Relaxed crystal structures

Y5Ga3 (C2/m), relaxed in r2SCAN:
{"group": "C2/m", "cell": {"a": 8.623, "b": 14.75, "c": 6.603, "beta": 91.57}, "sites": [["Y", "4g", 0, 0.1445, 0], ["Y", "4h", 0, 0.1866, 0.5], ["Y", "4i", 0.2691, 0, 0.2825], ["Y", "8j", 0.1288, 0.3788, 0.228], ["Ga", "4i", 0.0886, 0, 0.6834], ["Ga", "8j", 0.1991, 0.2981, 0.7918]]}

Ga3Al5 (Cmmm), relaxed in r2SCAN:
{"group": "Cmmm", "cell": {"a": 8.088, "b": 7.907, "c": 4.089}, "sites": [["Al", "2a", 0, 0, 0], ["Al", "4e", 0.25, 0.25, 0], ["Al", "4j", 0, 0.2525, 0.5], ["Ga", "2b", 0.5, 0, 0], ["Ga", "4h", 0.2435, 0, 0.5]]}

Mg5Ga3 (C2/m), relaxed in r2SCAN:
{"group": "C2/m", "cell": {"a": 8.035, "b": 13.929, "c": 5.697, "beta": 91.44}, "sites": [["Mg", "4g", 0, 0.1562, 0], ["Mg", "4h", 0, 0.176, 0.5], ["Mg", "4i", 0.2563, 0, 0.2399], ["Mg", "8j", 0.1242, 0.3774, 0.2567], ["Ga", "4i", 0.1004, 0, 0.7111], ["Ga", "8j", 0.1981, 0.3011, 0.7726]]}

Mg5Ga3 (I4/mcm), relaxed in r2SCAN:
{"group": "I4/mcm", "cell": {"a": 6.972, "c": 13.214}, "sites": [["Mg", "4c", 0, 0, 0], ["Mg", "16l", 0.1683, 0.6683, 0.1505], ["Ga", "4a", 0, 0, 0.25], ["Ga", "8h", 0.3722, 0.8722, 0]]}

Ca5Ga3 (I4/mcm), relaxed in r2SCAN:
{"group": "I4/mcm", "cell": {"a": 7.922, "c": 14.86}, "sites": [["Ca", "4c", 0, 0, 0], ["Ca", "16l", 0.1792, 0.6792, 0.1433], ["Ga", "4a", 0, 0, 0.25], ["Ga", "8h", 0.3909, 0.8909, 0]]}

Mg5Ga3 (P-31m), relaxed in r2SCAN:
{"group": "P-31m", "cell": {"a": 8.209, "c": 5.831}, "sites": [["Mg", "4h", "1/3", "2/3", 0.2487], ["Mg", "6k", 0.3107, 0, 0.3739], ["Ga", "6k", 0.6709, 0, 0.1172]]}

Mg5Ga3 (P63/mcm), relaxed in r2SCAN:
{"group": "P6_3/mcm", "cell": {"a": 8.035, "c": 5.709}, "sites": [["Mg", "4d", "1/3", "2/3", 0], ["Mg", "6g", 0.2474, 0, 0.25], ["Ga", "6g", 0.6039, 0, 0.25]]}

Mg5Ga3 (Pnma), relaxed in r2SCAN:
{"group": "Pnma", "cell": {"a": 11.697, "b": 8.888, "c": 5.994}, "sites": [["Mg", "8d", 0.1072, 0.0042, 0.1776], ["Mg", "4c", 0.2473, 0.25, 0.8988], ["Mg", "4c", 0.2728, 0.25, 0.3983], ["Mg", "4c", -0.0016, 0.25, 0.4693], ["Ga", "8d", 0.3577, -0.0112, 0.154], ["Ga", "4c", 0.5101, 0.25, 0.542]]}
